Relaxed crystal structures

Sc2SnSe5 (P-6m2), relaxed in r2SCAN+rVV10:
{"group": "P-6m2", "cell": {"a": 3.808, "c": 16.071}, "sites": [["Sc", "2g", 0, 0, 0.3877], ["Sn", "1c", "1/3", "2/3", 0], ["Se", "1f", "2/3", "1/3", 0.5], ["Se", "2g", 0, 0, 0.1058], ["Se", "2h", "1/3", "2/3", 0.3033]]}

Sc2SnSe5 (C2/m), relaxed in r2SCAN+rVV10:
{"group": "C2/m", "cell": {"a": 6.602, "b": 19.44, "c": 6.651, "beta": 108.79}, "sites": [["Sc", "2a", 0, 0, 0], ["Sc", "2d", 0, 0.5, 0.5], ["Sc", "4h", 0, 0.0963, 0.5], ["Sn", "4h", 0, 0.2904, 0.5], ["Se", "4i", 0.7523, 0, 0.2487], ["Se", "8j", 0.2489, 0.0974, 0.253], ["Se", "8j", 0.7385, 0.1977, 0.254]]}

Sc2SnSe5 (C2/m), relaxed in r2SCAN+rVV10:
{"group": "C2/m", "cell": {"a": 12.954, "b": 3.799, "c": 9.502, "beta": 119.37}, "sites": [["Sn", "2a", 0, 0, 0], ["Sc", "4i", 0.4009, 0, 0.5954], ["Se", "2c", 0, 0, 0.5], ["Se", "4i", 0.5941, 0, 0.8994], ["Se", "4i", 0.8034, 0, 0.691]]}

Sc2SnSe5 (P-1), relaxed in r2SCAN+rVV10:
{"group": "P-1", "cell": {"a": 10.137, "b": 11.042, "c": 7.8, "alpha": 90.44, "beta": 100.84, "gamma": 105.65}, "sites": [["Sc", "2i", 0.3075, 0.7009, 0.4526], ["Sc", "2i", 0.3005, 0.7006, 0.9513], ["Sc", "2i", 0.0941, 0.3952, 0.6444], ["Sc", "2i", 0.0987, 0.9034, 0.1559], ["Sn", "2i", 0.2972, 0.0664, 0.7065], ["Sn", "2i", 0.2943, 0.3314, 0.1904], ["Se", "2i", 0.0797, 0.142, 0.1532], ["Se", "2i", 0.1068, 0.6593, 0.1593], ["Se", "2i", 0.3073, 0.4594, 0.923], ["Se", "2i", 0.3127, 0.9466, 0.9818], ["Se", "2i", 0.0828, 0.1494, 0.6292], ["Se", "2i", 0.1075, 0.6441, 0.6486], ["Se", "2i", 0.3076, 0.456, 0.4701], ["Se", "2i", 0.3123, 0.9471, 0.4358], ["Se", "2i", 0.5028, 0.2379, 0.246], ["Se", "2i", 0.5033, 0.266, 0.7551]]}

Sc2SnSe5 (Cm), relaxed in r2SCAN+rVV10:
{"group": "Cm", "cell": {"a": 12.933, "b": 3.904, "c": 8.371, "beta": 108.94}, "sites": [["Sc", "2a", 0.3885, 0, 0.095], ["Sc", "2a", 0.6212, 0, 0.9063], ["Sn", "2a", 0.1979, 0, 0.4433], ["Se", "2a", 0.0199, 0, 0.0356], ["Se", "2a", 0.5358, 0, 0.4218], ["Se", "2a", 0.4477, 0, 0.6269], ["Se", "2a", 0.7864, 0, 0.1995], ["Se", "2a", 0.2261, 0, 0.7977]]}

Sc2SnSe5 (C2/m), relaxed in r2SCAN+rVV10:
{"group": "C2/m", "cell": {"a": 6.624, "b": 95.966, "c": 6.64, "beta": 109.33}, "sites": [["Sc", "2a", 0, 0, 0], ["Sc", "4g", 0, 0.4402, 0], ["Sc", "4g", 0, 0.1195, 0], ["Sc", "2d", 0, 0.5, 0.5], ["Sc", "4h", 0, 0.0199, 0.5], ["Sc", "4h", 0, 0.4601, 0.5], ["Sc", "4h", 0, 0.0598, 0.5], ["Sc", "4h", 0, 0.4204, 0.5], ["Sc", "4h", 0, 0.0997, 0.5], ["Sc", "4h", 0, 0.3804, 0.5], ["Sc", "4h", 0, 0.1392, 0.5], ["Sn", "4h", 0, 0.3386, 0.5], ["Sn", "4h", 0, 0.1797, 0.5], ["Sn", "4h", 0, 0.2997, 0.5], ["Sn", "4h", 0, 0.22, 0.5], ["Sn", "4h", 0, 0.2599, 0.5], ["Se", "4i", 0.7547, 0, 0.2504], ["Se", "8j", 0.2494, 0.0197, 0.2533], ["Se", "8j", 0.7493, 0.0401, 0.2533], ["Se", "8j", 0.2547, 0.0598, 0.2504], ["Se", "8j", 0.7494, 0.0794, 0.2533], ["Se", "8j", 0.2497, 0.0999, 0.2538], ["Se", "8j", 0.7531, 0.1194, 0.2491], ["Se", "8j", 0.2478, 0.1393, 0.2515], ["Se", "8j", 0.7417, 0.1598, 0.2579], ["Se", "8j", 0.2446, 0.1803, 0.2447], ["Se", "8j", 0.7497, 0.2, 0.251], ["Se", "8j", 0.25, 0.2201, 0.2486], ["Se", "8j", 0.7504, 0.24, 0.2495]]}

Sc2SnSe5 (C2/m), relaxed in r2SCAN+rVV10:
{"group": "C2/m", "cell": {"a": 6.593, "b": 19.159, "c": 6.439, "beta": 90.07}, "sites": [["Sc", "2a", 0, 0, 0], ["Sc", "2c", 0, 0, 0.5], ["Sc", "4h", 0, 0.4018, 0.5], ["Sn", "4h", 0, 0.2041, 0.5], ["Se", "4i", 0.3287, 0, 0.2528], ["Se", "8j", 0.8299, 0.0978, 0.2508], ["Se", "8j", 0.3257, 0.1984, 0.2602]]}

Sc2Se3 (P-31m), relaxed in r2SCAN+rVV10:
{"group": "P-31m", "cell": {"a": 6.568, "c": 6.416}, "sites": [["Sc", "1a", 0, 0, 0], ["Sc", "1b", 0, 0, 0.5], ["Sc", "2d", "1/3", "2/3", 0.5], ["Se", "6k", 0.3315, 0, 0.2535]]}

Sc2SnSe5 (C2/c), relaxed in r2SCAN+rVV10:
{"group": "C2/c", "cell": {"a": 13.044, "b": 6.821, "c": 9.753, "beta": 111.86}, "sites": [["Sn", "4a", 0, 0, 0], ["Sc", "8f", 0.1159, 0.4828, 0.2029], ["Se", "8f", 0.9069, 0.3337, 0.0505], ["Se", "8f", 0.6954, 0.6577, 0.1434], ["Se", "4e", 0, 0.8008, 0.25]]}

Sc2SnSe5 (C2/m), relaxed in r2SCAN+rVV10:
{"group": "C2/m", "cell": {"a": 6.684, "b": 11.518, "c": 31.281, "beta": 90.57}, "sites": [["Sn", "2a", 0, 0, 0], ["Sn", "4i", -0.0286, 0, 0.3128], ["Sn", "2c", 0, 0, 0.5], ["Sn", "4h", 0, 0.3332, 0.5], ["Sc", "4i", 0.3317, 0, 0.1042], ["Sc", "8j", 0.3416, 0.3353, 0.1037], ["Sc", "4i", 0.6663, 0, 0.2053], ["Sc", "8j", -0.0052, 0.3368, 0.3031], ["Se", "4i", 0.6777, 0, 0.0531], ["Se", "8j", 0.6672, 0.3363, 0.0534], ["Se", "4i", 0.0027, 0, 0.153], ["Se", "8j", 0.0105, 0.3349, 0.1509], ["Se", "4i", 0.3446, 0, 0.2504], ["Se", "8j", 0.3363, 0.339, 0.2538], ["Se", "4i", 0.6429, 0, 0.3555], ["Se", "8j", 0.6654, 0.3314, 0.351], ["Se", "4i", 0.3306, 0, 0.45], ["Se", "8j", 0.3311, 0.3329, 0.4498]]}

Sc2SnSe5 (P2/c), relaxed in r2SCAN+rVV10:
{"group": "P2/c", "cell": {"a": 6.642, "b": 19.286, "c": 6.613, "beta": 109.09}, "sites": [["Sc", "2e", 0, 0.1486, 0.25], ["Sc", "2f", 0.5, 0.0497, 0.25], ["Sc", "2f", 0.5, 0.8509, 0.25], ["Sc", "2f", 0.5, 0.2463, 0.25], ["Sn", "2f", 0.5, 0.6425, 0.25], ["Sn", "2f", 0.5, 0.447, 0.25], ["Se", "4g", 0.2537, 0.0511, 0.5003], ["Se", "4g", 0.2496, 0.1481, 0.0036], ["Se", "4g", 0.2515, 0.2471, 0.4984], ["Se", "4g", 0.2572, 0.3486, 0.9922], ["Se", "4g", 0.2467, 0.4515, 0.4951]]}

Sc2SnSe5 (P-1), relaxed in r2SCAN+rVV10:
{"group": "P-1", "cell": {"a": 6.627, "b": 7.653, "c": 16.775, "alpha": 96.49, "beta": 96.88, "gamma": 106.86}, "sites": [["Sc", "2i", 0.24, 0.2553, 0.2491], ["Sc", "2i", 0.2495, 0.4493, 0.0494], ["Sc", "2i", 0.2504, 0.6503, 0.8489], ["Sc", "2i", 0.255, 0.1529, 0.8535], ["Sn", "2i", 0.2486, 0.8386, 0.6507], ["Sn", "2i", 0.2629, 0.0603, 0.4573], ["Se", "2i", 0.003, 0.7534, 0.4992], ["Se", "2i", 0.0024, 0.8497, 0.899], ["Se", "2i", 0.0071, 0.3528, 0.9013], ["Se", "2i", 0.0046, 0.5478, 0.7012], ["Se", "2i", 0.0113, 0.0497, 0.7028], ["Se", "2i", 0.4935, 0.8531, 0.3967], ["Se", "2i", 0.4918, 0.3481, 0.3988], ["Se", "2i", 0.4951, 0.5484, 0.1971], ["Se", "2i", 0.497, 0.0487, 0.2], ["Se", "2i", 0.4984, 0.251, 0.999]]}
